Relaxed structures: Fm-3m NaCl(110) on Pbcn CaNb2O6(100)

4 cells of NaCl(110) on 3 of CaNb2O6(100), with [001] along [010]; the film is strained by +3.3% and −0.5% in the plane and −0.4% along its normal. The learned potential PET-MAD placed the film on the substrate, for up to three pairs of terminations. DFT then relaxed up to 6 Å on each side of the interface, with the rest of the substrate held and the rest of the film rigid, and the same atoms of each slab alone.

The interface (18 Ca, 40 Cl, 40 Na, 36 Nb and 108 O atoms), relaxed in r2SCAN+rVV10:
242
Lattice="0 5.7365 0 -15.6189 0 0 0 0 56" pbc="T T F"
Ca -11.64 4.185 7.472
Ca -6.434 4.185 7.472
Ca -1.227 4.185 7.472
O -12.452 2.338 8.258
O -7.246 2.338 8.258
O -2.04 2.338 8.258
O -15.035 3.453 8.395
O -9.829 3.453 8.395
O -4.622 3.453 8.395
O -10.555 0.3 8.463
O -5.349 0.3 8.463
O -0.143 0.3 8.463
O -13.069 5.35 8.561
O -7.862 5.35 8.561
O -2.656 5.35 8.561
Nb -11.971 1.117 9.451
Nb -6.765 1.117 9.451
Nb -1.558 1.117 9.451
Nb -14.569 4.713 9.562
Nb -9.363 4.713 9.562
Nb -4.157 4.713 9.562
O -13.682 0.835 10.644
O -8.476 0.835 10.644
O -3.269 0.835 10.644
O -11.066 4.96 10.694
O -5.86 4.96 10.694
O -0.654 4.96 10.694
O -11.067 2.091 10.871
O -5.861 2.091 10.871
O -0.654 2.091 10.871
O -13.665 3.67 10.918
O -8.458 3.67 10.918
O -3.252 3.67 10.918
Nb -14.582 1.801 12.061
Nb -9.375 1.801 12.061
Nb -4.169 1.801 12.061
Nb -11.973 3.944 12.064
Nb -6.767 3.944 12.064
Nb -1.561 3.944 12.064
O -13.075 2.479 13.052
O -7.869 2.479 13.052
O -2.663 2.479 13.052
O -10.472 3.258 13.052
O -5.266 3.258 13.052
O -0.059 3.258 13.052
O -15.129 0.541 13.205
O -9.922 0.541 13.205
O -4.716 0.541 13.205
O -12.525 5.195 13.205
O -7.319 5.195 13.205
O -2.113 5.195 13.205
Ca -11.714 1.287 14.533
Ca -6.508 1.287 14.533
Ca -1.302 1.287 14.533
Ca -14.317 4.449 14.533
Ca -9.111 4.449 14.533
Ca -3.905 4.449 14.533
O -13.506 0.541 15.862
O -8.3 0.541 15.862
O -3.093 0.541 15.862
O -10.903 5.195 15.862
O -5.697 5.195 15.862
O -0.49 5.195 15.862
O -15.559 2.479 16.014
O -10.353 2.479 16.014
O -5.147 2.479 16.014
O -12.956 3.258 16.014
O -7.75 3.258 16.014
O -2.544 3.258 16.014
Nb -14.057 1.794 17.006
Nb -8.851 1.794 17.006
Nb -3.645 1.794 17.006
Nb -11.454 3.942 17.006
Nb -6.248 3.942 17.006
Nb -1.041 3.942 17.006
O -12.369 2.077 18.17
O -7.163 2.077 18.17
O -1.957 2.077 18.17
O -14.972 3.659 18.17
O -9.766 3.659 18.17
O -4.56 3.659 18.17
O -14.972 0.791 18.387
O -9.766 0.791 18.387
O -4.56 0.791 18.387
O -12.369 4.945 18.387
O -7.163 4.945 18.387
O -1.957 4.945 18.387
Nb -11.454 1.074 19.552
Nb -6.248 1.074 19.552
Nb -1.041 1.074 19.552
Nb -14.057 4.662 19.552
Nb -8.851 4.662 19.552
Nb -3.645 4.662 19.552
O -12.956 0.39 20.543
O -7.75 0.39 20.543
O -2.544 0.39 20.543
O -15.559 5.347 20.543
O -10.353 5.347 20.543
O -5.147 5.347 20.543
O -10.903 2.327 20.695
O -5.697 2.327 20.695
O -0.49 2.327 20.695
O -13.506 3.41 20.695
O -8.3 3.41 20.695
O -3.093 3.41 20.695
Ca -14.317 1.581 22.024
Ca -9.111 1.581 22.024
Ca -3.905 1.581 22.024
Ca -11.714 4.156 22.024
Ca -6.508 4.156 22.024
Ca -1.302 4.156 22.024
O -12.525 2.327 23.353
O -7.319 2.327 23.353
O -2.113 2.327 23.353
O -15.129 3.41 23.353
O -9.922 3.41 23.353
O -4.716 3.41 23.353
O -10.472 0.39 23.505
O -5.266 0.39 23.505
O -0.059 0.39 23.505
O -13.075 5.347 23.505
O -7.869 5.347 23.505
O -2.663 5.347 23.505
Nb -11.971 1.076 24.497
Nb -6.783 1.069 24.502
Nb -1.558 1.062 24.486
Nb -14.554 4.647 24.495
Nb -9.378 4.668 24.489
Nb -4.184 4.659 24.506
O -0.63 4.932 25.623
O -11.057 4.965 25.641
O -13.653 0.771 25.667
O -8.469 0.763 25.675
O -3.252 0.785 25.711
O -5.853 4.937 25.693
O -8.46 3.652 25.844
O -5.82 2.025 25.875
O -0.648 2.023 25.917
O -11.076 2.068 25.895
O -13.634 3.642 25.851
O -3.247 3.664 25.888
Nb -11.938 3.932 27.026
Nb -1.481 3.9 26.993
Nb -14.524 1.757 27.084
Nb -9.39 1.769 27.081
Nb -4.178 1.781 27.075
Nb -6.859 3.945 27.06
O -7.818 2.394 27.909
O -13.047 2.515 28.044
O -15.58 3.281 27.966
O -5.285 3.271 27.959
O -10.354 3.362 27.95
O -2.686 2.55 28.057
O -1.954 5.201 28.138
O -12.462 5.188 28.174
O -14.984 0.535 28.301
O -7.427 5.097 28.299
O -9.941 0.638 28.35
O -4.66 0.634 28.404
Ca -3.797 4.395 29.018
Na -1.185 1.36 29.346
Na -6.672 1.266 29.37
Ca -14.182 4.373 29.41
Na -11.825 1.262 29.509
Ca -9.358 4.565 29.584
Cl -11.838 3.517 30.888
Cl -7.866 2.953 31.08
Cl -0.33 3.234 31.067
Cl -4.141 3.508 31.405
Na -4.129 0.876 31.497
Cl -9.86 0.174 32.474
Cl -13.832 0.287 32.528
Cl -2.074 0.476 32.912
Na -9.937 3.003 32.864
Na -13.836 3.102 32.853
Cl -6.097 0.43 32.997
Na -6.181 3.365 33.116
Na -2.033 3.389 33.1
Na -11.882 0.217 34.565
Na -0.052 0.355 34.739
Na -8.104 0.317 34.782
Cl -11.885 3.099 34.782
Na -4.076 0.361 34.918
Cl -8.078 3.187 34.906
Cl -4.086 3.227 34.906
Cl -0.102 3.22 34.885
Cl -13.848 0.308 36.804
Cl -9.943 0.308 36.804
Cl -6.038 0.308 36.804
Cl -2.133 0.308 36.804
Na -13.848 3.177 36.804
Na -9.943 3.177 36.804
Na -6.038 3.177 36.804
Na -2.133 3.177 36.804
Na -11.895 0.308 38.759
Na -7.99 0.308 38.759
Na -4.086 0.308 38.759
Na -0.181 0.308 38.759
Cl -11.895 3.177 38.759
Cl -7.99 3.177 38.759
Cl -4.086 3.177 38.759
Cl -0.181 3.177 38.759
Cl -13.848 0.308 40.714
Cl -9.943 0.308 40.714
Cl -6.038 0.308 40.714
Cl -2.133 0.308 40.714
Na -13.848 3.177 40.714
Na -9.943 3.177 40.714
Na -6.038 3.177 40.714
Na -2.133 3.177 40.714
Na -11.895 0.308 42.668
Na -7.99 0.308 42.668
Na -4.086 0.308 42.668
Na -0.181 0.308 42.668
Cl -11.895 3.177 42.668
Cl -7.99 3.177 42.668
Cl -4.086 3.177 42.668
Cl -0.181 3.177 42.668
Cl -13.847 0.308 44.639
Cl -9.942 0.308 44.639
Cl -6.038 0.308 44.639
Cl -2.133 0.308 44.639
Na -13.85 3.177 44.594
Na -9.946 3.177 44.594
Na -6.041 3.177 44.594
Na -2.136 3.177 44.594
Cl -11.896 3.176 46.565
Cl -7.992 3.176 46.565
Cl -4.087 3.176 46.565
Cl -0.182 3.176 46.565
Na -11.89 0.312 46.651
Na -7.985 0.312 46.651
Na -4.08 0.312 46.651
Na -0.175 0.312 46.651
Na -13.851 3.182 48.367
Na -9.947 3.182 48.367
Na -6.042 3.182 48.367
Na -2.137 3.182 48.367
Cl -13.843 0.307 48.55
Cl -9.938 0.307 48.55
Cl -6.033 0.307 48.55
Cl -2.129 0.307 48.55

The strained slab of Fm-3m NaCl(110) alone (40 Cl and 40 Na atoms), relaxed in r2SCAN+rVV10:
80
Lattice="0 5.7365 0 -15.6189 0 0 0 0 30.72" pbc="T T F"
Cl -11.884 3.176 6.547
Cl -7.979 3.176 6.547
Cl -4.075 3.176 6.547
Cl -0.17 3.176 6.547
Na -11.889 0.312 6.728
Na -7.984 0.312 6.728
Na -4.08 0.312 6.728
Na -0.175 0.312 6.728
Na -13.837 3.178 8.445
Na -9.932 3.178 8.445
Na -6.027 3.178 8.445
Na -2.122 3.178 8.445
Cl -13.84 0.309 8.531
Cl -9.935 0.309 8.531
Cl -6.03 0.309 8.531
Cl -2.126 0.309 8.531
Na -11.887 0.31 10.499
Na -7.982 0.31 10.499
Na -4.077 0.31 10.499
Na -0.172 0.31 10.499
Cl -11.885 3.178 10.459
Cl -7.981 3.178 10.459
Cl -4.076 3.178 10.459
Cl -0.171 3.178 10.459
Cl -13.838 0.31 12.427
Cl -9.933 0.31 12.427
Cl -6.029 0.31 12.427
Cl -2.124 0.31 12.427
Na -13.838 3.179 12.427
Na -9.933 3.179 12.427
Na -6.029 3.179 12.427
Na -2.124 3.179 12.427
Na -11.886 0.31 14.382
Na -7.981 0.31 14.382
Na -4.076 0.31 14.382
Na -0.172 0.31 14.382
Cl -11.886 3.179 14.382
Cl -7.981 3.179 14.382
Cl -4.076 3.179 14.382
Cl -0.172 3.179 14.382
Cl -13.838 0.31 16.337
Cl -9.933 0.31 16.337
Cl -6.029 0.31 16.337
Cl -2.124 0.31 16.337
Na -13.838 3.179 16.337
Na -9.933 3.179 16.337
Na -6.029 3.179 16.337
Na -2.124 3.179 16.337
Na -11.886 0.31 18.292
Na -7.981 0.31 18.292
Na -4.076 0.31 18.292
Na -0.172 0.31 18.292
Cl -11.886 3.179 18.292
Cl -7.981 3.179 18.292
Cl -4.076 3.179 18.292
Cl -0.172 3.179 18.292
Na -13.841 3.179 20.217
Na -9.936 3.179 20.217
Na -6.032 3.179 20.217
Na -2.127 3.179 20.217
Cl -13.837 0.31 20.262
Cl -9.933 0.31 20.262
Cl -6.028 0.31 20.262
Cl -2.123 0.31 20.262
Cl -11.887 3.178 22.188
Cl -7.982 3.178 22.188
Cl -4.077 3.178 22.188
Cl -0.172 3.178 22.188
Na -11.88 0.314 22.274
Na -7.975 0.314 22.274
Na -4.071 0.314 22.274
Na -0.166 0.314 22.274
Na -13.842 3.183 23.99
Na -9.937 3.183 23.99
Na -6.032 3.183 23.99
Na -2.128 3.183 23.99
Cl -13.833 0.309 24.173
Cl -9.929 0.309 24.173
Cl -6.024 0.309 24.173
Cl -2.119 0.309 24.173
